Relaxed structures: R-3 ZnTiO3(0001) on Fm-3m SrO(100)

3 cells of ZnTiO3(0001) on 5 of SrO(100), with [1-210] along [001]; the film is strained by +1.6% and −2.3% in the plane and +0.4% along its normal. The learned potential PET-MAD placed the film on the substrate, for up to three pairs of terminations. DFT then relaxed up to 6 Å on each side of the interface, with the rest of the substrate held and the rest of the film rigid, and the same atoms of each slab alone.

The interface (107 O, 35 Sr, 24 Ti and 24 Zn atoms), relaxed in r2SCAN+rVV10:
190
Lattice="3.6408 3.6408 0 -10.9224 7.2816 0 0 0 48" pbc="T T F"
Sr 0 0 6.815
Sr -3.641 3.641 6.815
Sr 0 3.641 6.815
Sr -7.282 7.282 6.815
Sr -3.641 7.282 6.815
O -1.821 1.816 6.886
O -5.462 5.457 6.886
O -1.822 5.457 6.886
O -9.103 9.098 6.886
O -5.462 9.098 6.886
O -0.001 0.001 9.367
Sr -1.82 1.822 9.365
Sr 1.821 1.822 9.365
O -3.642 3.642 9.367
O -0.001 3.642 9.367
Sr -5.461 5.463 9.365
Sr -1.82 5.463 9.365
O -7.283 7.283 9.367
O -3.642 7.283 9.367
Sr -5.461 9.104 9.365
Sr 0 0 11.947
O -1.82 1.82 11.947
O 1.82 1.82 11.947
Sr -3.641 3.641 11.947
Sr 0 3.641 11.947
O -5.461 5.461 11.947
O -1.82 5.461 11.947
Sr -7.282 7.282 11.947
Sr -3.641 7.282 11.947
O -5.461 9.102 11.947
O 0 0 14.521
Sr -1.82 1.82 14.521
Sr 1.82 1.82 14.521
O -3.641 3.641 14.521
O 0 3.641 14.521
Sr -5.461 5.461 14.521
Sr -1.82 5.461 14.521
O -7.282 7.282 14.521
O -3.641 7.282 14.521
Sr -5.461 9.102 14.521
Sr 0 0 17.096
O -1.82 1.82 17.096
O 1.82 1.82 17.096
Sr -3.641 3.641 17.096
Sr 0 3.641 17.096
O -5.461 5.461 17.096
O -1.82 5.461 17.096
Sr -7.282 7.282 17.096
Sr -3.641 7.282 17.096
O -5.461 9.102 17.096
O 0.009 0.014 19.642
Sr 1.815 1.841 19.576
O -7.257 7.267 19.643
Sr -5.464 9.114 19.622
Sr -1.818 1.822 19.672
O -0.011 3.656 19.663
Sr -1.807 5.426 19.745
Sr -5.479 5.461 19.718
O -3.687 3.661 19.801
O -3.62 7.238 19.79
O -9.053 9.126 21.952
O -5.459 9.127 22.004
O -1.806 1.816 22.08
Sr -10.889 7.285 22.183
Sr -7.411 7.447 22.192
Sr 0.197 3.468 22.32
Sr -3.797 7.386 22.333
Sr -3.576 3.513 22.373
O -1.745 5.329 22.367
O -5.598 5.552 22.37
Zn -1.508 4.965 24.224
Zn -5.98 5.787 24.233
O -6.945 9.009 24.849
O 1.166 1.218 24.864
O -0.918 3.143 24.895
O 1.709 3.919 24.86
O -3.291 5.06 24.95
O -0.077 6.087 24.893
O -7.824 6.292 24.9
O -4.901 7.275 24.91
O -5.791 4.02 24.964
Zn -7.396 10.805 25.342
Ti -2.134 1.97 25.659
Ti -8.191 7.904 25.688
Ti -3.414 6.657 25.881
Ti 0.663 2.782 26.142
Ti -5.399 8.721 26.134
Ti -4.268 3.87 26.255
O -0.591 1.562 26.975
O -9.362 6.781 26.989
O -2.652 3.32 27.109
O 0.425 4.359 27.088
O -4.522 5.501 27.137
O -6.712 7.688 27.089
O -8.67 9.492 27.053
O -1.888 6.394 27.158
O -3.907 8.181 27.154
Zn -1.368 4.655 27.939
Zn -6.286 5.932 27.944
Zn 3.483 3.523 28.048
Zn -2.236 1.924 28.647
Zn -8.256 8.022 28.631
Zn -3.415 6.793 28.749
O 0.86 1.076 29.535
O -0.942 3.292 29.523
O 1.927 3.836 29.533
O -5.796 4.505 29.523
O -2.927 5.05 29.533
O -0.353 5.93 29.535
O -7.782 6.264 29.533
O -5.208 7.144 29.535
O -7.01 9.36 29.523
Ti 0.636 2.73 30.352
Ti -4.218 3.944 30.352
Ti -5.432 8.798 30.352
Ti 3.432 3.553 30.908
Ti -1.422 4.767 30.908
Ti -6.277 5.98 30.908
O -0.433 1.564 31.728
O 2.14 2.447 31.728
O -2.715 3.661 31.728
O 0.155 4.202 31.739
O -4.699 5.416 31.739
O -1.647 6.418 31.728
O -9.554 6.629 31.739
O -6.501 7.632 31.728
O -3.928 8.515 31.728
Zn -2.219 1.91 32.574
Zn -3.433 6.764 32.574
Zn -8.287 7.978 32.574
Zn 0.623 2.756 33.313
Zn -4.231 3.97 33.313
Zn -5.445 8.825 33.313
O -1.163 3.099 34.163
O 1.89 4.101 34.15
O -6.017 4.312 34.163
O -2.964 5.314 34.15
O -0.096 5.859 34.16
O -7.819 6.528 34.15
O -4.95 7.073 34.16
O -9.804 8.286 34.16
O -7.231 9.167 34.163
Ti 3.468 3.539 34.98
Ti -1.386 4.753 34.98
Ti -6.241 5.966 34.98
Ti -2.231 1.935 35.536
Ti -3.445 6.789 35.536
Ti -8.299 8.003 35.536
O -0.654 1.37 36.367
O -2.456 3.587 36.355
O 0.117 4.47 36.355
O -4.737 5.683 36.355
O -1.868 6.225 36.367
O -9.592 6.897 36.355
O -6.722 7.439 36.367
O -3.669 8.441 36.355
O -8.524 9.655 36.355
Zn 0.61 2.727 37.207
Zn -4.244 3.941 37.207
Zn -5.458 8.796 37.207
Zn 3.441 3.602 37.92
Zn -1.414 4.816 37.92
Zn -6.268 6.029 37.92
O 1.059 1.311 38.771
O -0.949 3.083 38.793
O 1.68 3.968 38.809
O -5.804 4.297 38.793
O -3.174 5.182 38.809
O -0.155 6.165 38.771
O -8.028 6.395 38.809
O -5.009 7.379 38.771
O -7.017 9.151 38.793
Ti -2.226 1.972 39.662
Ti -3.44 6.826 39.662
Ti -8.294 8.04 39.662
Ti 0.571 2.796 40.147
Ti -4.284 4.01 40.147
Ti -5.497 8.864 40.147
O -0.697 1.726 40.979
O 2.115 2.224 40.986
O -2.74 3.438 40.986
O 0.348 4.433 40.968
O -4.507 5.647 40.968
O -1.91 6.581 40.979
O -9.361 6.861 40.968
O -6.765 7.794 40.979
O -3.953 8.292 40.986
Zn 3.381 3.569 41.218
Zn -1.473 4.782 41.218
Zn -6.328 5.996 41.218

The strained slab of R-3 ZnTiO3(0001) alone (72 O, 24 Ti and 24 Zn atoms), relaxed in r2SCAN+rVV10:
120
Lattice="3.6408 3.6408 0 -10.9224 7.2816 0 0 0 30.24" pbc="T T F"
Zn 3.515 3.524 6.845
Zn -1.34 4.738 6.845
Zn -6.194 5.952 6.845
O 1.141 1.227 7.077
O -0.902 2.943 7.087
O 1.697 3.876 7.096
O -5.756 4.157 7.087
O -3.157 5.09 7.096
O -0.073 6.081 7.077
O -8.012 6.303 7.096
O -4.927 7.295 7.077
O -6.97 9.011 7.087
Ti -2.17 1.871 7.918
Ti -3.384 6.726 7.918
Ti -8.238 7.939 7.918
Ti 0.628 2.697 8.393
Ti -4.227 3.91 8.393
Ti -5.44 8.765 8.393
O -0.649 1.582 9.267
O -2.658 3.353 9.291
O 0.365 4.342 9.253
O -4.489 5.556 9.253
O -1.862 6.436 9.267
O -9.344 6.769 9.253
O -6.717 7.65 9.266
O -3.871 8.207 9.291
O -8.726 9.421 9.291
Zn 3.459 3.492 10.15
Zn -1.395 4.706 10.15
Zn -6.25 5.919 10.15
Zn -2.21 1.939 10.857
Zn -3.423 6.793 10.857
Zn -8.277 8.007 10.857
O 0.859 1.077 11.712
O -0.943 3.293 11.7
O 1.925 3.838 11.71
O -5.798 4.507 11.7
O -2.929 5.051 11.71
O -0.355 5.932 11.712
O -7.783 6.265 11.71
O -5.209 7.145 11.712
O -7.011 9.361 11.7
Ti 0.635 2.731 12.529
Ti -4.22 3.945 12.529
Ti -5.433 8.8 12.529
Ti 3.43 3.554 13.085
Ti -1.424 4.768 13.085
Ti -6.278 5.982 13.085
O -0.434 1.565 13.905
O 2.138 2.448 13.905
O -2.716 3.662 13.905
O 0.153 4.204 13.916
O -4.701 5.417 13.916
O -1.648 6.42 13.905
O -9.555 6.631 13.916
O -6.502 7.633 13.905
O -3.93 8.516 13.905
Zn -2.221 1.911 14.751
Zn -3.434 6.765 14.751
Zn -8.289 7.979 14.751
Zn 0.621 2.758 15.49
Zn -4.233 3.971 15.49
Zn -5.446 8.826 15.49
O -1.164 3.1 16.34
O 1.889 4.102 16.327
O -6.018 4.314 16.34
O -2.966 5.316 16.327
O -0.097 5.86 16.337
O -7.82 6.529 16.327
O -4.952 7.074 16.337
O -9.806 8.288 16.337
O -7.232 9.168 16.34
Ti 3.466 3.541 17.157
Ti -1.388 4.754 17.157
Ti -6.242 5.968 17.157
Ti -2.233 1.936 17.713
Ti -3.446 6.791 17.713
Ti -8.301 8.004 17.713
O -0.655 1.372 18.544
O -2.457 3.588 18.532
O 0.116 4.471 18.532
O -4.739 5.685 18.532
O -1.869 6.226 18.544
O -9.593 6.898 18.532
O -6.724 7.44 18.544
O -3.671 8.442 18.532
O -8.525 9.656 18.532
Zn 0.609 2.729 19.384
Zn -4.245 3.942 19.384
Zn -5.459 8.797 19.384
Zn 3.439 3.604 20.097
Zn -1.415 4.817 20.097
Zn -6.27 6.031 20.097
O 1.058 1.312 20.948
O -0.156 6.167 20.948
O -5.01 7.38 20.948
O -0.951 3.084 20.97
O 1.679 3.969 20.986
O -5.805 4.298 20.97
O -3.175 5.183 20.986
O -8.03 6.397 20.986
O -7.019 9.152 20.97
Ti -2.228 1.973 21.839
Ti -3.441 6.827 21.839
Ti -8.296 8.041 21.839
Ti 0.569 2.798 22.323
Ti -4.285 4.011 22.323
Ti -5.499 8.866 22.323
O 0.346 4.435 23.145
O -4.508 5.648 23.145
O -9.363 6.862 23.145
O -0.698 1.728 23.156
O 2.113 2.225 23.163
O -2.741 3.439 23.163
O -1.912 6.582 23.156
O -6.766 7.796 23.156
O -3.955 8.293 23.163
Zn 3.379 3.57 23.395
Zn -1.475 4.784 23.395
Zn -6.329 5.997 23.395
